Relaxed surfaces of LiGaMo4O8 (F-43m)

Miller indices refer to the conventional cell with roughly a = 8.7 Å. A slab's termination, or an adsorbate's site, needn't be the most stable one. Unless it was free, the lattice is the bulk crystal's, which may come from another functional.

A (100) slab (8 Ga, 8 Li, 32 Mo and 64 O atoms), relaxed in r2SCAN+U with the first 58 atoms held:
112
Lattice="6.1339 0 0 -0.0544 12.2676 0 0 0 32.1288" pbc="T T F"
Li 3.053 3.067 11.677
Li 3.026 9.201 11.677
Mo 1.546 0.038 12.787
O 6.11 1.555 12.765
O -0.003 4.579 12.765
Mo 4.56 6.096 12.787
Mo 1.519 6.172 12.787
O 6.083 7.689 12.765
O -0.03 10.713 12.765
Mo 4.533 12.229 12.787
O 3.099 1.442 12.867
O 3.008 4.692 12.867
O 3.071 7.576 12.867
O 2.981 10.826 12.867
Ga -0.014 3.067 13.871
Ga -0.041 9.201 13.871
O 4.509 0.038 14.875
O 1.598 6.096 14.875
O 4.481 6.172 14.875
O 1.571 12.23 14.875
Mo 3.022 1.52 14.954
O 4.609 3.05 14.976
O 1.498 3.084 14.976
Mo 3.085 4.614 14.954
Mo 2.995 7.654 14.954
O 1.471 9.218 14.976
O 4.581 9.184 14.976
Mo 3.057 10.747 14.954
Li 0 0 16.064
Li -0.027 6.134 16.064
O 3.077 1.512 17.153
Mo 1.507 3.029 17.175
Mo 4.6 3.105 17.175
O 3.029 4.622 17.153
O 3.05 7.646 17.153
Mo 1.48 9.163 17.175
Mo 4.573 9.239 17.175
O 3.002 10.756 17.153
O 6.089 1.625 17.254
O 0.018 4.509 17.254
O 6.061 7.759 17.254
O -0.009 10.642 17.254
Ga 3.067 0 18.258
Ga 3.04 6.134 18.258
Mo 0.031 1.547 19.341
O 4.679 3.029 19.262
O 1.428 3.105 19.262
Mo 6.075 4.587 19.341
Mo 0.004 7.68 19.341
O 1.401 9.239 19.262
O 4.651 9.163 19.262
Mo 6.048 10.721 19.341
O 4.579 0.017 19.363
O 1.528 6.117 19.363
O 4.551 6.151 19.363
O 1.501 12.25 19.363
Li 3.053 3.067 20.452
Li 3.026 9.201 20.452
Li 6.114 0 7.823
O 3.061 1.507 8.425
O 3.02 10.761 8.425
O 6.103 1.673 8.467
Mo 1.612 3.068 8.462
Mo 4.491 3.096 8.458
O 0.003 4.385 8.502
O 3.042 4.602 8.455
O 3.036 7.666 8.454
O 6.077 7.883 8.502
Mo 1.589 9.174 8.458
Mo 4.468 9.2 8.462
O -0.024 10.595 8.467
Ga 3.065 0 9.479
Ga 3.04 6.134 9.463
O 4.672 3.011 10.472
O 1.441 3.098 10.482
Mo 6.073 4.595 10.548
Mo 0.007 7.672 10.548
O 4.638 9.169 10.482
O 1.407 9.258 10.472
O 4.599 0.023 10.597
Mo 0.036 1.552 10.571
O 1.515 6.111 10.599
O 4.565 6.157 10.599
Mo 6.043 10.716 10.571
O 1.48 12.245 10.597
O 6.104 1.536 21.525
O 0.003 4.593 21.538
O 6.075 7.674 21.538
O -0.026 10.732 21.525
Mo 1.55 0.04 21.585
O 2.999 4.699 21.644
Mo 4.566 6.09 21.554
Mo 1.512 6.179 21.555
O 3.079 7.57 21.643
Mo 4.528 12.229 21.584
O 3.102 1.468 21.66
O 2.976 10.802 21.661
Ga 6.118 3.035 22.66
Ga 6.092 9.233 22.66
O 4.395 0.025 23.632
O 1.68 12.243 23.633
Mo 3.043 1.604 23.684
O 1.503 3.09 23.692
O 4.599 3.087 23.693
Mo 3.057 4.484 23.654
O 1.652 6.113 23.655
O 4.424 6.154 23.655
Mo 3.019 7.783 23.654
O 1.477 9.18 23.693
O 4.573 9.177 23.692
Mo 3.033 10.663 23.685
Li 6.105 6.133 24.291

A (111) slab (6 Ga, 6 Li, 24 Mo and 48 O atoms), relaxed in r2SCAN+U with the first 32 atoms held:
84
Lattice="6.1339 0 0 -0.0272 10.7058 0 0 0 29.0149" pbc="T T F"
Mo 3.139 1.896 11.67
Mo 0.059 7.249 11.67
Ga 0.041 0.122 12.317
Ga 3.094 5.475 12.317
O 1.553 1.038 12.936
O 3.084 3.703 12.923
O 4.606 6.391 12.936
O 0.003 9.056 12.923
O 4.663 1.018 12.965
O 1.582 6.371 12.965
O 0.072 3.721 13.074
O 3.126 9.074 13.074
Mo 3.076 0.124 14.206
Mo 1.561 2.808 14.241
Mo 4.654 2.852 14.179
Mo -0.004 5.477 14.206
Mo 1.574 8.205 14.179
Mo 4.615 8.161 14.241
O 0.009 2.069 15.437
O 4.733 4.519 15.437
O 1.482 4.563 15.375
O 3.062 7.422 15.437
O 1.653 9.872 15.437
O 4.536 9.915 15.375
O 3.132 1.921 15.472
O 0.051 7.274 15.472
Li 0.054 0.163 16.088
Li 3.108 5.516 16.088
Mo 0.086 3.735 16.698
Mo 3.139 9.088 16.698
Ga 3.121 1.961 17.344
Ga 0.041 7.314 17.344
O 6.082 1.883 7.996
Ga 6.054 3.655 7.997
O 1.46 4.538 8.047
O 4.499 4.551 8.033
O 3.001 7.236 7.996
Ga 2.974 9.007 7.997
O 1.418 9.904 8.033
O 4.514 9.891 8.047
O 3.056 1.967 8.194
O 6.109 7.32 8.194
Mo 1.476 1.003 9.168
Mo 4.587 0.973 9.194
Mo 3.029 3.67 9.172
Mo 1.506 6.326 9.194
Mo 4.529 6.356 9.168
Mo 6.082 9.023 9.172
O 4.538 2.767 10.341
O 1.457 8.12 10.341
O 3.015 0.228 10.408
O 1.66 2.731 10.39
O 6.069 5.581 10.408
O 4.713 8.084 10.39
O 6.12 0.048 10.453
O 3.039 5.401 10.453
Li 0.007 3.713 11.136
Li 3.06 9.066 11.136
O 4.618 2.911 17.948
O 1.537 8.264 17.948
O 3.106 0.183 17.953
O 1.628 2.874 17.993
O 0.025 5.536 17.953
O 4.682 8.227 17.993
O 0.087 0.248 18.066
O 3.141 5.601 18.066
Mo 6.119 2.006 19.223
Mo 1.609 4.732 19.235
Mo 3.038 7.359 19.223
Mo 4.663 10.085 19.235
Mo 4.607 4.67 19.26
Mo 1.526 10.023 19.26
O 0.08 3.791 20.268
O 3.133 9.144 20.268
O 4.666 1.1 20.413
O 1.586 6.452 20.413
O 1.461 1.079 20.464
O 4.515 6.431 20.464
O 3.068 3.948 20.578
O -0.013 9.3 20.578
Li 3.094 2.033 20.716
Li 0.013 7.386 20.716
Mo 0.207 0.215 21.799
Mo 3.261 5.568 21.799

A (211) slab (6 Ga, 6 Li, 24 Mo and 48 O atoms), relaxed in r2SCAN+U with the first 34 atoms held:
84
Lattice="6.1339 0 0 -0.0544 15.0826 0 0 0 27.0704" pbc="T T F"
O 1.598 14.475 11.717
O 4.481 14.537 11.672
Mo 1.534 3.225 11.803
Mo 4.627 3.287 11.759
O 1.555 7.01 11.787
O 4.579 7.038 11.767
O -0.024 9.555 12.643
Mo 3.085 13.316 12.644
Li 0.027 0.116 12.662
O 3.105 1.978 12.668
O 6.116 2.129 12.684
Mo 6.103 5.753 12.659
Ga -0.014 11.428 12.662
O 3.099 9.522 12.791
O 4.706 4.439 13.501
O 1.455 4.501 13.457
Mo 1.546 8.334 13.543
Mo 4.587 8.272 13.587
O 1.498 12.085 13.551
O 4.609 12.057 13.571
Ga 3.094 1.392 14.446
Mo 0.059 3.28 14.428
Li 3.081 5.162 14.446
Mo 3.022 10.8 14.443
O 3.029 14.602 14.427
O 0.024 7.025 14.452
O 3.035 7.176 14.468
O 0.018 14.568 14.575
O 4.509 9.548 15.241
O 4.606 2.049 15.335
O 1.625 9.486 15.285
Mo 4.6 13.381 15.327
O 1.582 2.021 15.355
Mo 1.507 13.318 15.371
O 2.961 9.362 7.352
O 6.053 9.228 7.539
Ga 2.889 11.043 7.973
Mo 4.429 8.12 8.246
Mo 1.515 8.121 8.266
O 1.374 11.907 8.332
O 4.423 11.864 8.338
O 2.969 6.834 9.129
O 6.038 7.016 9.119
Mo 5.988 10.635 9.065
O 6.032 14.456 9.167
Li 0.362 5.288 9.441
O 3.018 14.552 9.402
Ga 6.069 1.021 9.807
O 1.453 9.415 9.827
O 4.575 9.271 9.905
Mo 1.449 13.24 9.969
Mo 4.519 13.202 9.991
O 1.463 1.888 10.112
O 4.516 1.883 10.118
Mo 0.013 8.233 10.84
Mo 3.037 0.696 10.891
Ga 3.074 6.311 10.893
O 6.074 11.949 10.861
O 2.97 12.114 10.928
O 0.047 4.472 11.009
O 3.058 4.494 10.992
Li 3.034 10.091 10.954
Li -0.006 10.306 15.872
O 3.093 12.132 16.036
Mo 6.087 0.758 16.24
O 0.015 4.535 16.238
Ga 0.041 6.447 16.241
Mo 3.1 8.25 16.195
O 6.081 12.172 16.307
O 3.144 4.598 16.393
O 4.592 14.587 17.045
Mo 1.587 3.327 17.128
Mo 4.635 3.286 17.138
O 1.571 7.059 17.066
O 4.647 7.095 17.05
O 1.372 14.558 17.111
Li 3.069 0.223 17.64
O 0.064 2.128 17.845
Mo 3.134 5.938 17.881
Mo 0.128 13.237 18.024
O 3.083 2.099 18.121
O 4.609 4.644 18.809
O 1.888 4.467 18.922
Mo 3.366 3.389 19.584

A (311) slab (8 Ga, 8 Li, 32 Mo and 64 O atoms), relaxed in r2SCAN+U with the first 40 atoms held:
112
Lattice="10.7058 0 0 -3.6927 11.7588 0 0 0 25.6998" pbc="T T F"
Li 7.16 2.072 10.869
Li 5.314 7.951 10.869
O 0.049 1.538 11.176
O 5.254 1.537 11.241
O -0.89 4.481 11.169
O 4.443 4.479 11.22
O -1.797 7.417 11.176
O 3.408 7.416 11.241
O -2.737 10.36 11.169
O 2.596 10.358 11.22
Mo 1.846 0.486 11.884
Mo 0 6.366 11.884
O 2.8 2.265 12.441
O 1.756 5.36 12.409
O 0.954 8.144 12.441
O -0.091 11.24 12.409
O 7.127 5.26 12.535
O 5.28 11.14 12.535
O 8.109 2.307 12.631
O 6.263 8.186 12.631
Ga 5.355 4.735 12.836
Ga 3.508 10.614 12.836
Mo 8.933 4.163 13.141
Mo 7.087 10.042 13.141
Mo 4.467 1.232 13.165
Mo 9.864 1.299 13.155
Mo 2.621 7.111 13.165
Mo 8.018 7.178 13.155
Li 1.8 3.662 13.492
Li -0.047 9.542 13.492
O 0.928 0.19 13.843
O 6.301 0.191 13.791
O 5.394 3.128 13.798
O -0.918 6.069 13.843
O 4.455 6.071 13.791
O 3.548 9.008 13.798
O -0.107 3.127 13.864
O -1.953 9.007 13.864
Mo 7.191 2.076 14.506
Mo 5.345 7.956 14.506
O 7.32 2.186 7.347
O 5.474 8.066 7.347
O 6.373 5.068 7.456
O 4.527 10.947 7.456
Mo 8.994 1.063 7.953
Mo 8.086 4.037 8.018
Mo 7.147 6.942 7.953
Mo 6.24 9.916 8.018
Ga 5.777 1.731 8.151
Ga 3.93 7.61 8.151
O 5.453 0.037 8.594
O 10.698 0.02 8.646
Li 1.717 0.558 8.594
O -0.882 2.931 8.586
O 4.501 2.896 8.575
O 3.607 5.917 8.594
O 8.852 5.9 8.646
Li -0.129 6.437 8.594
O -2.728 8.81 8.586
O 2.655 8.775 8.575
Mo 5.284 4.771 9.202
Mo 3.438 10.65 9.202
O 8.183 0.684 9.778
O 7.096 3.753 9.771
O 6.337 6.563 9.778
O 5.25 9.632 9.771
O 2.761 0.713 10.02
O 1.813 3.676 9.955
O 0.914 6.592 10.02
O -0.033 9.555 9.955
Ga 0.069 3.169 10.164
Ga -1.777 9.049 10.164
Mo 3.572 2.595 10.496
Mo 7.993 5.522 10.541
Mo 2.672 5.563 10.503
Mo 1.725 8.474 10.496
Mo 0.826 11.442 10.503
Mo 6.146 11.401 10.541
O 8.981 1.123 15.057
O 8.201 3.84 15.097
O 7.135 7.002 15.057
O 6.355 9.719 15.097
O 3.609 0.948 15.164
O 1.762 6.827 15.164
O 2.657 3.856 15.259
O 0.811 9.736 15.259
Ga 1.819 0.418 15.479
Ga -0.027 6.298 15.479
Mo 4.463 2.84 15.727
Li 7.063 5.229 15.746
Mo 2.617 8.72 15.727
Li 5.217 11.108 15.746
Mo -0.736 2.871 15.779
Mo 3.553 5.734 15.753
Mo -2.582 8.751 15.779
Mo 1.706 11.613 15.753
O 6.11 1.727 16.29
O 4.263 7.607 16.29
O 0.908 1.728 16.398
O 0.021 4.721 16.419
O -0.938 7.608 16.398
O -1.825 10.6 16.419
O 5.323 4.711 16.498
O 3.477 10.59 16.498
Mo 1.663 3.563 16.973
Mo -0.184 9.442 16.973
O 3.466 2.599 17.632
O 1.62 8.478 17.632
O 2.863 5.219 17.723
O 1.017 11.098 17.723
Mo 4.44 4.171 18.183
Mo 2.593 10.05 18.183

A (100) slab (4 Ga, 4 Li, 16 Mo and 32 O atoms), relaxed in r2SCAN+U with the first 28 atoms held:
56
Lattice="6.1339 0 0 0.0272 6.1338 0 0 0 31.0406" pbc="T T F"
Mo 3.112 1.52 11.699
O 1.525 3.05 11.677
O 4.636 3.084 11.677
Mo 3.049 4.614 11.699
O 1.625 0.038 11.779
O 4.536 6.096 11.779
Ga 0.014 3.067 12.783
O 3.035 1.442 13.787
O 3.126 4.692 13.787
Mo 4.587 0.038 13.866
O 0.024 1.555 13.888
O 6.137 4.579 13.888
Mo 1.574 6.096 13.866
Li 3.081 3.067 14.976
O 1.555 0.017 16.064
Mo 6.103 1.547 16.086
Mo 0.059 4.587 16.086
O 4.606 6.117 16.064
O 1.455 3.029 16.166
O 4.706 3.105 16.166
Ga 3.067 0 17.17
O 0.045 1.625 18.174
O 6.116 4.509 18.174
O 3.056 1.512 18.275
Mo 4.627 3.029 18.253
Mo 1.534 3.105 18.253
O 3.105 4.622 18.275
Li 0 0 19.363
Mo 6.127 1.486 7.366
O 1.341 3.082 7.414
O 4.808 3.136 7.428
Mo 0.024 4.682 7.389
O 1.536 6.118 7.391
O 4.644 6.124 7.384
Ga 3.065 0.003 8.368
O 0.045 1.633 9.39
O 6.111 4.523 9.405
O 3.051 1.527 9.517
Mo 4.617 3.035 9.461
Mo 1.545 3.116 9.463
O 3.113 4.619 9.525
Li 6.133 0.01 10.579
O 1.564 3.049 20.449
Mo 3.123 1.507 20.467
O 4.608 3.091 20.453
Mo 3.056 4.632 20.471
O 1.615 0.046 20.582
O 4.548 6.094 20.575
Ga 0.024 3.067 21.535
O 3.046 1.385 22.576
O 6.139 1.558 22.589
O 0.024 4.574 22.595
O 3.099 4.749 22.58
Mo 1.446 6.125 22.596
Mo 4.7 0.007 22.652
Li 3.172 3.062 23.239

A (310) slab (8 Ga, 8 Li, 32 Mo and 64 O atoms), relaxed in r2SCAN+U:
112
Lattice="8.7744 0 0 0 13.6914 0 0 0 26.9566" pbc="T T F"
O 1.099 10.865 7.333
O 5.796 10.249 7.467
Mo 7.971 10.353 7.516
Li 0.572 12.917 7.765
O 7.621 12.24 8.088
Mo 5.508 12.269 8.074
O 3.446 12.411 8.072
O 5.478 0.595 8.742
Ga 2.335 11.046 8.665
O 1.247 0.648 8.774
Mo 3.377 0.714 8.787
O 7.585 9.545 9.327
Mo 5.397 9.571 9.336
O 3.311 9.656 9.328
Mo 1.076 2.673 9.442
O 7.719 2.732 9.441
O 3.146 2.643 9.515
Ga 6.582 1.393 9.998
O 5.637 11.503 9.982
O 1.11 11.683 10.047
O 1.015 4.691 10.078
Mo 7.67 4.737 10.119
Mo 7.714 11.552 10.112
O 5.576 4.813 10.215
Li 8.518 8.255 10.389
O 3.195 0.045 10.7
Mo 5.357 6.743 10.731
O 7.683 13.657 10.702
Mo 1.103 0.031 10.784
O 7.5 6.742 10.793
O 3.275 6.824 10.756
Ga 2.162 5.456 11.317
Mo 3.201 8.9 11.347
O 1.175 2.044 11.377
O 5.472 2.068 11.404
O 5.39 8.877 11.419
Mo 3.278 2.019 11.465
O 1.11 8.903 11.513
Li 4.352 12.283 11.471
O 3.275 4.108 12.096
O 7.551 4.142 12.06
Mo 1.081 10.917 12.083
O 7.644 10.915 12.148
Mo 5.458 4.125 12.172
O 3.154 10.864 12.17
O 1.044 6.15 12.722
O 5.546 6.207 12.681
Li 8.71 2.696 12.824
Mo 7.632 6.108 12.786
Ga 6.504 9.549 12.764
O 1.048 12.991 12.833
Mo 7.628 13.044 12.802
O 5.54 13.007 12.89
O 7.646 8.21 13.399
O 3.149 8.265 13.385
Mo 5.461 1.339 13.453
Mo 1.074 8.212 13.503
O 3.259 1.341 13.558
O 7.536 1.286 13.571
Li 4.323 6.855 14.132
O 1.153 10.235 14.066
O 5.435 10.252 14.124
Ga 2.116 0.002 14.192
Mo 3.245 3.443 14.171
O 5.431 3.401 14.235
Mo 3.241 10.199 14.155
O 1.159 3.344 14.276
Mo 1.071 5.426 14.784
O 3.257 12.327 14.809
O 7.541 12.379 14.786
O 3.164 5.409 14.896
O 7.663 5.443 14.86
Mo 5.468 12.326 14.874
O 5.497 0.648 15.443
O 1.003 0.674 15.537
Mo 7.665 7.532 15.491
Li 8.74 10.96 15.486
Mo 7.588 0.651 15.61
Ga 6.55 4.095 15.639
O 1.085 7.483 15.552
O 5.562 7.507 15.58
O 7.662 2.727 16.201
Mo 0.969 2.808 16.225
O 3.113 2.809 16.164
Mo 5.49 9.52 16.172
O 7.582 9.506 16.257
O 3.296 9.586 16.255
Li 4.131 1.296 16.568
O 1.189 4.738 16.742
Mo 3.283 4.814 16.837
Mo 3.327 11.69 16.844
O 5.402 4.86 16.878
O 5.497 11.56 16.909
Ga 2.195 8.158 16.959
O 1.25 11.739 16.975
O 7.534 6.908 17.442
O 3.332 6.819 17.515
Mo 5.463 6.878 17.514
O 3.198 0.006 17.629
O 7.699 13.586 17.628
Mo 1.01 13.671 17.62
Mo 7.765 8.837 18.17
O 5.634 8.903 18.182
O 1.09 8.956 18.215
Ga 6.723 12.196 18.292
O 7.833 10.832 18.885
Mo 1.121 10.973 18.883
O 3.234 11.002 18.868
Li 4.959 10.325 19.192
Mo 3.584 12.889 19.441
O 1.409 12.993 19.49
O 5.486 12.378 19.624

A (221) slab (8 Ga, 8 Li, 32 Mo and 64 O atoms, net moment 1.9 μB), relaxed in r2SCAN+U with the first 51 atoms held:
112
Lattice="6.1339 0 0 -0.0272 18.5899 0 0 0 28.1979" pbc="T T F"
Mo 4.615 3.153 11.556
O 0.045 17.153 11.633
Ga 0.014 13.483 11.877
Mo 6.13 0.559 12.247
O 1.653 5.124 12.245
O 4.536 5.149 12.173
Mo 0.059 9.863 12.222
O 1.525 14.532 12.226
O 4.636 14.521 12.258
Li 0.027 6.259 12.601
O 3.062 2.765 12.907
O 0.003 11.941 12.94
Mo 4.627 16.615 12.931
O 0.051 2.632 12.981
Mo 1.534 16.59 13.004
O 3.126 11.999 13.08
Ga 3.094 8.33 13.325
O 1.455 18.585 13.62
Mo 3.139 4.71 13.67
O 1.582 9.368 13.706
O 4.606 9.379 13.674
Mo 3.049 13.996 13.695
O 4.706 18.56 13.692
Li 3.108 1.106 14.049
O 3.084 6.788 14.387
Mo 1.574 11.461 14.379
O 3.105 16.068 14.428
O -0.018 16.201 14.355
O 0.072 6.846 14.528
Mo 4.615 11.436 14.451
Ga 0.041 3.176 14.773
O 1.553 4.226 15.121
Mo -0.004 8.842 15.143
O 1.653 13.407 15.14
O 4.536 13.432 15.068
Mo 0.059 18.146 15.118
O 4.663 4.214 15.153
Li 0.027 14.542 15.496
O 0.03 1.634 15.835
Mo 4.654 6.308 15.827
O 3.062 11.048 15.802
Mo 1.561 6.283 15.899
O 0.051 10.915 15.876
O 3.153 1.692 15.975
Ga 3.094 16.613 16.22
O 1.482 8.278 16.516
Mo 3.076 3.689 16.59
O 4.733 8.253 16.587
Mo 3.139 12.993 16.565
O 1.582 17.651 16.601
O 4.606 17.662 16.569
O 3.095 14.294 7.453
O 4.474 11.509 8.018
O 1.45 11.559 8
Ga 2.948 10.587 8.2
Mo 3.106 16.423 8.245
Mo 1.588 13.56 8.574
O 3.015 8.884 8.668
Mo 4.543 13.494 8.653
O 3.115 18.226 8.792
O 6.068 8.906 8.868
O 1.649 15.525 9.349
O 4.604 15.529 9.313
O 1.466 6.25 9.445
O 4.533 6.316 9.405
Mo 6.052 10.916 9.365
Ga 6.052 5.412 9.609
Li 0.055 16.389 9.945
Mo 4.545 8.308 10.038
O 3.018 13.141 10.008
Mo 1.518 8.291 10.075
O 0.015 13.007 10.062
O 6.039 3.729 10.221
O 3.154 3.783 10.287
Ga 3.023 0.208 10.53
O 1.457 10.329 10.708
Mo 3.018 5.757 10.797
O 4.656 10.24 10.817
Mo 3.14 15.084 10.81
O 1.509 1.135 10.909
O 4.499 1.237 11.016
Li 3.06 11.359 11.264
O 6.077 7.906 11.448
Mo 1.554 3.154 11.476
O 3.067 7.813 11.544
O 3.054 17.116 11.516
Li 3.1 9.335 16.643
O 3.178 5.681 17.106
Mo 1.597 1.208 17.309
O 0.002 6.046 17.283
O 3.043 15.072 17.281
Mo 4.644 1.141 17.355
O 0.138 15.122 17.489
Ga 0.081 11.547 17.694
O 4.694 12.541 17.936
O 1.592 3.181 17.977
O 4.568 3.158 18.016
Li 0.044 4.258 17.979
Mo 0.077 8.217 17.981
O 1.581 12.598 17.981
Mo 0 17.133 18.011
O 0.083 0.528 18.586
O 0.117 9.991 18.672
Mo 4.501 14.464 18.704
O 3.089 0.816 18.8
Mo 1.544 14.458 18.785
Mo 3.283 2.729 19.53
O 1.491 16.604 19.518
O 4.645 16.567 19.523
Li 3.071 17.65 19.469
O 6.094 14.213 20.223
Mo 0.012 16.081 20.688

A (110) slab (4 Ga, 4 Li, 16 Mo and 32 O atoms), relaxed in r2SCAN+U:
56
Lattice="6.1339 0 0 0 8.7744 0 0 0 26.8212" pbc="T T F"
O 0.099 1.359 7.448
O 6.116 5.515 7.393
Mo 0.074 3.615 7.495
Mo 4.74 1.029 8.772
O 1.589 3.171 8.785
O 4.75 3.169 8.83
Ga 6.096 6.65 8.82
Mo 1.536 0.995 8.853
O 1.468 7.711 8.897
O 4.608 7.758 8.866
Li 3.168 4.192 9.124
O 3.142 1.046 10.348
O 0.034 1.232 10.252
Mo 0.117 3.305 10.33
Mo 3.054 7.633 10.325
O 0.007 5.47 10.354
O 3.148 5.534 10.446
O 4.642 3.274 11.823
Ga 3.128 2.157 11.86
O 1.62 3.282 11.876
Mo 1.591 5.495 11.85
Mo 4.636 5.486 11.931
O 1.673 7.568 11.945
O 4.56 7.563 11.85
Li 0.058 8.716 11.909
O 3.079 5.561 13.338
O 3.116 1.074 13.377
Mo 0.023 3.26 13.422
O 0.073 5.461 13.444
Mo 3.167 7.647 13.399
O 0.11 1.174 13.483
Mo 4.687 1.098 14.89
O 1.516 3.181 14.876
Li 3.132 4.328 14.912
O 1.57 7.669 14.945
Mo 1.598 1.108 14.971
O 4.763 3.176 14.971
Ga 0.062 6.545 14.962
O 4.681 7.661 14.999
O 0.042 1.147 16.375
O 3.182 1.083 16.467
Mo 0.135 3.246 16.496
O 0.048 5.434 16.473
Mo 3.073 7.693 16.492
O 3.155 5.619 16.569
Li 0.022 8.579 17.697
O 1.721 3.324 17.924
Ga 3.228 2.263 18.001
O 4.716 3.37 17.955
Mo 1.653 5.382 17.968
Mo 4.584 5.416 18.049
O 1.6 7.558 18.037
O 4.573 7.557 17.992
Mo 3.116 8.002 19.326
O 3.207 1.127 19.429
O 3.091 5.746 19.374

A (210) slab (6 Ga, 6 Li, 24 Mo and 48 O atoms), relaxed in r2SCAN+U with the first 29 atoms held:
84
Lattice="8.6553 0 0 4.3277 9.7921 0 0 0 27.2591" pbc="T T F"
Li 4.328 5.933 11.682
O 7.536 9.321 12.045
Mo 7.537 4.463 12.147
O 11.898 9.384 12.148
O 5.447 4.344 12.21
O 9.74 4.463 12.197
Mo 5.446 9.344 12.179
Ga 2.164 3.002 12.656
O 1.085 1.542 13.114
O 5.447 1.661 13.101
Mo 9.773 6.453 13.133
Mo 7.537 1.541 13.164
O 7.57 6.413 13.163
O 3.208 6.476 13.266
Li 4.328 0.072 13.63
O 7.536 3.46 13.993
O 3.243 3.523 14.096
Mo 5.446 3.483 14.126
O 5.413 8.394 14.145
Mo 11.865 8.395 14.095
O 9.775 8.275 14.158
Ga 6.491 6.934 14.603
O 9.775 5.592 15.049
Mo 1.118 0.592 15.08
O 7.57 0.552 15.111
Mo 3.21 5.472 15.112
O 5.413 5.473 15.062
O 3.208 0.615 15.214
Li 8.655 4.003 15.577
Mo 9.43 4.424 7.427
O 7.522 4.897 7.371
O 2.991 4.4 7.508
Li 8.054 6.976 8.185
O 9.739 6.202 8.296
Mo 3.182 6.305 8.417
O 5.262 6.435 8.398
Ga 6.336 4.952 8.761
Mo 3.293 3.398 9.23
O 5.372 3.484 9.229
O 9.768 3.512 9.195
O 11.902 8.239 9.29
Mo 5.352 8.333 9.295
O 7.5 8.371 9.333
Li 8.876 2.044 10.093
O 1.152 0.409 10.247
Mo 3.307 0.459 10.233
O 3.169 5.219 10.158
O 7.555 5.493 10.192
O 5.381 0.513 10.27
Mo 9.736 5.369 10.273
Ga 10.813 8.879 10.673
O 9.723 7.365 11.124
O 5.44 7.519 11.144
O 3.258 2.434 11.209
Mo 5.466 2.5 11.161
Mo 7.539 7.389 11.244
O 7.562 2.557 11.306
O 11.904 7.394 15.92
O 7.6 7.471 16.005
O 1.102 2.411 16.078
Mo 3.21 2.548 16.066
O 5.401 2.577 16.1
Mo 9.795 7.429 16.126
Ga 6.477 1.077 16.636
O 3.224 4.478 17.044
Mo 5.402 4.575 17.034
O 9.718 9.417 16.964
Mo 7.624 9.456 17.03
O 5.471 9.551 16.979
O 7.495 4.717 17.084
Li 4.521 7.913 17.231
O 3.153 1.506 17.851
Mo 1.052 1.655 17.973
O 7.581 1.734 17.964
O 5.447 6.447 18.037
O 9.693 6.406 17.974
Mo 7.618 6.535 18.025
Ga 10.721 4.976 18.547
O 9.603 3.524 18.872
Mo 7.503 3.675 18.866
O 5.428 3.83 18.962
O 7.337 5.582 19.735
Mo 5.051 5.575 19.847
O 3.142 5.512 19.909

A (310) slab (8 Ga, 8 Li, 32 Mo and 64 O atoms), relaxed in r2SCAN+U:
112
Lattice="8.7744 0 0 0 13.6914 0 0 0 26.9566" pbc="T T F"
O 1.578 3.349 7.418
Mo 3.7 3.472 7.642
Mo 1.142 5.34 8.013
O 7.811 5.458 8.032
O 3.264 5.318 8.086
Ga 6.468 4.087 8.454
O 1.09 7.383 8.695
Mo 7.722 7.402 8.729
O 5.648 7.538 8.835
O 1.204 0.724 8.93
Li 8.761 10.744 9.123
Mo 1.004 2.65 9.279
O 3.177 2.726 9.431
O 7.845 2.906 9.39
Mo 5.438 9.5 9.416
O 7.558 9.452 9.444
O 3.311 9.587 9.419
O 1.287 4.62 9.907
Ga 2.201 8.175 9.942
Mo 3.355 4.746 10.118
O 5.499 4.869 10.141
Mo 3.294 11.584 10.115
O 5.408 11.593 10.067
O 1.168 11.626 10.164
Li 4.129 1.41 10.423
O 3.319 6.84 10.696
O 7.615 6.883 10.7
Mo 0.994 13.639 10.675
Mo 5.51 6.889 10.791
O 3.064 13.579 10.85
O 7.765 13.621 10.853
O 1.075 8.884 11.344
O 1.013 2.01 11.395
Mo 7.605 2.061 11.381
Li 8.749 5.391 11.398
Mo 7.657 8.823 11.444
O 5.574 8.95 11.363
Ga 6.528 12.296 11.36
O 5.512 2.018 11.549
O 3.158 10.987 12.049
Mo 5.478 4.051 12.111
O 7.664 10.936 12.061
O 7.558 3.996 12.202
O 3.27 4.064 12.157
Mo 1.071 10.926 12.162
O 1.14 12.955 12.676
O 5.423 12.987 12.745
Ga 2.129 2.709 12.756
O 1.165 6.152 12.839
Mo 3.252 6.186 12.775
Li 4.337 9.546 12.823
Mo 3.218 12.94 12.826
O 5.44 6.124 12.851
O 3.242 1.348 13.425
O 7.531 1.39 13.408
Mo 1.072 8.155 13.412
Mo 5.459 1.359 13.545
O 3.144 8.124 13.549
O 7.629 8.166 13.532
O 1.052 3.39 14.106
O 5.553 3.362 14.118
Mo 7.605 10.266 14.131
Li 8.724 13.66 14.134
Mo 7.639 3.328 14.181
Ga 6.516 6.805 14.201
O 1.036 10.219 14.212
O 5.528 10.251 14.281
Mo 1.091 5.464 14.845
O 3.171 5.518 14.755
O 7.657 5.451 14.799
Mo 5.459 12.279 14.794
O 7.545 12.219 14.908
O 3.277 12.27 14.896
O 1.125 7.496 15.407
Mo 3.27 0.692 15.512
O 1.187 0.565 15.593
O 5.462 0.631 15.612
Li 4.362 4.124 15.559
Mo 3.217 7.453 15.575
O 5.4 7.505 15.562
Ga 2.141 10.91 15.596
O 3.377 9.585 16.104
O 7.451 9.627 16.107
Mo 1.123 2.625 16.166
O 3.228 2.632 16.257
O 7.707 2.675 16.261
Mo 5.381 9.567 16.282
Li 8.516 8.105 16.533
O 1.112 4.645 16.815
Mo 7.742 4.768 16.838
O 5.555 11.58 16.792
Mo 7.681 11.622 16.842
O 1.02 11.613 16.89
Ga 6.589 1.34 17.015
O 5.674 4.894 17.05
Mo 1.051 0.014 17.541
O 3.171 0.063 17.512
O 7.564 6.789 17.525
O 7.698 13.619 17.538
O 3.458 6.609 17.566
Mo 5.392 6.865 17.678
Li 4.374 12.462 17.833
O 5.591 8.791 18.026
O 1.261 1.976 18.122
Mo 3.334 2.113 18.227
O 5.477 2.132 18.262
Ga 2.081 5.428 18.502
O 3.424 4.057 18.925
Mo 5.529 4.174 18.944
O 7.651 4.197 18.87
Mo 8.087 6.043 19.315
O 5.965 6.165 19.539
